Relaxed structures: Y5CuGa4

Films of Y5CuGa4 were cut with (110) or (101) faces. Each has the bulk's composition, and bare surfaces. Indices refer to the conventional cell of the ordered crystal (P4/mmm). On the cubic axes of the simpler crystal in which Cu and Ga aren't told apart, (110) is of the type {110} and (101) is of the type {510}. The in-plane lattice was held at the bulk's, and all atoms relaxed.

Y5CuGa4 (P4/mmm), relaxed in PBEsol:
{"group": "P4/mmm", "cell": {"a": 3.477, "c": 17.831}, "sites": [["Cu", "1d", 0.5, 0.5, 0.5], ["Ga", "2h", 0.5, 0.5, 0.1009], ["Ga", "2h", 0.5, 0.5, 0.3046], ["Y", "1a", 0, 0, 0], ["Y", "2g", 0, 0, 0.2022], ["Y", "2g", 0, 0, 0.4046]]}

The (110) surface of Y5CuGa4 (P4/mmm), 9.8 Å film, relaxed in r2SCAN:
40
Lattice="18.0516 0 0 0 4.9735 0 0 0 20.3765" pbc="T T F"
Y 0 2.487 6.264
Y 3.592 2.487 6.346
Y 14.46 2.487 6.346
Ga 1.76 0 6.468
Ga 5.395 0 6.515
Ga 12.656 0 6.515
Ga 16.292 0 6.468
Y 7.236 2.487 6.501
Y 10.816 2.487 6.501
Cu 9.026 0 6.847
Cu 9.026 2.487 8.705
Ga 1.789 2.487 8.797
Ga 16.263 2.487 8.797
Ga 5.469 2.487 8.875
Ga 12.582 2.487 8.875
Y 0 0 9.017
Y 3.612 0 9.019
Y 7.306 0 9.024
Y 10.746 0 9.024
Y 14.439 0 9.019
Y 0 2.487 11.36
Y 3.612 2.487 11.358
Y 7.306 2.487 11.352
Y 10.746 2.487 11.352
Y 14.439 2.487 11.358
Ga 5.469 0 11.502
Ga 12.582 0 11.502
Ga 1.789 0 11.579
Ga 16.263 0 11.579
Cu 9.026 0 11.672
Cu 9.026 2.487 13.53
Y 7.236 0 13.875
Y 10.816 0 13.875
Ga 1.76 2.487 13.908
Ga 5.395 2.487 13.862
Ga 12.656 2.487 13.862
Ga 16.292 2.487 13.908
Y 3.592 0 14.031
Y 14.46 0 14.031
Y 0 0 14.112

The (110) surface of Y5CuGa4 (P4/mmm), 9.8 Å film, relaxed in PBEsol:
40
Lattice="17.8302 0 0 0 4.9179 0 0 0 20.3765" pbc="T T F"
Y 0 2.459 6.299
Y 3.547 2.459 6.386
Y 14.283 2.459 6.386
Ga 1.744 0 6.527
Ga 16.086 0 6.527
Y 7.153 2.459 6.535
Y 10.677 2.459 6.535
Ga 5.319 0 6.58
Ga 12.511 0 6.58
Cu 8.915 0 6.887
Cu 8.915 2.459 8.722
Ga 1.76 2.459 8.794
Ga 16.07 2.459 8.794
Ga 5.397 2.459 8.872
Ga 12.433 2.459 8.872
Y 0 0 9.039
Y 3.558 0 9.049
Y 7.209 0 9.047
Y 10.621 0 9.047
Y 14.273 0 9.049
Y 0 2.459 11.338
Y 3.558 2.459 11.328
Y 7.209 2.459 11.329
Y 10.621 2.459 11.329
Y 14.273 2.459 11.328
Ga 5.397 0 11.505
Ga 12.433 0 11.505
Ga 1.76 0 11.582
Ga 16.07 0 11.582
Cu 8.915 0 11.654
Cu 8.915 2.459 13.49
Y 7.153 0 13.842
Y 10.677 0 13.842
Ga 1.744 2.459 13.85
Ga 5.319 2.459 13.796
Ga 12.511 2.459 13.796
Ga 16.086 2.459 13.85
Y 3.547 0 13.991
Y 14.283 0 13.991
Y 0 0 14.078

The (101) surface of Y5CuGa4 (P4/mmm), 13.7 Å film, relaxed in r2SCAN:
40
Lattice="18.391 0 0 0 3.5168 0 0 0 26.0006" pbc="T T F"
Ga 1.338 1.758 6.588
Y 10.189 0 6.764
Ga 4.363 1.758 6.809
Y 13.727 0 7.315
Y 17.556 0 7.636
Cu 8.709 1.758 8.304
Y 6.412 0 8.373
Y 2.779 0 8.5
Ga 11.649 1.758 8.695
Ga 15.418 1.758 9.016
Ga 0.614 1.758 9.734
Y 9.631 0 10.308
Ga 4.573 1.758 10.287
Cu 7.289 1.758 10.553
Y 13.341 0 10.716
Y 16.907 0 11.188
Y 2.226 0 11.745
Ga 11.271 1.758 12.205
Y 5.87 0 12.357
Ga 14.917 1.758 12.767
Ga 0.105 1.758 13.233
Y 9.152 0 13.644
Ga 3.751 1.758 13.795
Y 12.796 0 14.256
Y 16.506 0 14.813
Y 1.681 0 15.285
Cu 7.733 1.758 15.448
Y 5.391 0 15.693
Ga 10.449 1.758 15.713
Ga 14.408 1.758 16.266
Ga 17.995 1.758 16.984
Ga 3.372 1.758 17.306
Y 12.243 0 17.501
Y 8.61 0 17.628
Cu 6.313 1.758 17.697
Y 15.856 0 18.364
Y 1.295 0 18.686
Y 4.833 0 19.236
Ga 10.658 1.758 19.191
Ga 13.683 1.758 19.412

The (101) surface of Y5CuGa4 (P4/mmm), 13.7 Å film, relaxed in PBEsol:
40
Lattice="18.1661 0 0 0 3.4775 0 0 0 26.0006" pbc="T T F"
Ga 1.334 1.739 6.648
Y 10.102 0 6.823
Ga 4.327 1.739 6.886
Y 13.598 0 7.374
Y 17.326 0 7.724
Cu 8.613 1.739 8.356
Y 6.33 0 8.479
Y 2.743 0 8.56
Ga 11.544 1.739 8.74
Ga 15.233 1.739 9.11
Ga 0.592 1.739 9.798
Y 9.548 0 10.328
Ga 4.509 1.739 10.347
Cu 7.232 1.739 10.62
Y 13.18 0 10.752
Y 16.689 0 11.242
Y 2.215 0 11.756
Ga 11.137 1.739 12.212
Y 5.81 0 12.404
Ga 14.705 1.739 12.784
Ga 0.133 1.739 13.217
Y 9.028 0 13.597
Ga 3.701 1.739 13.788
Y 12.623 0 14.245
Y 16.315 0 14.759
Y 1.658 0 15.249
Cu 7.606 1.739 15.38
Y 5.29 0 15.673
Ga 10.329 1.739 15.653
Ga 14.246 1.739 16.202
Ga 17.771 1.739 16.891
Ga 3.294 1.739 17.261
Y 12.095 0 17.44
Y 8.508 0 17.522
Cu 6.225 1.739 17.645
Y 15.678 0 18.277
Y 1.24 0 18.627
Ga 10.511 1.739 19.115
Y 4.736 0 19.177
Ga 13.504 1.739 19.353
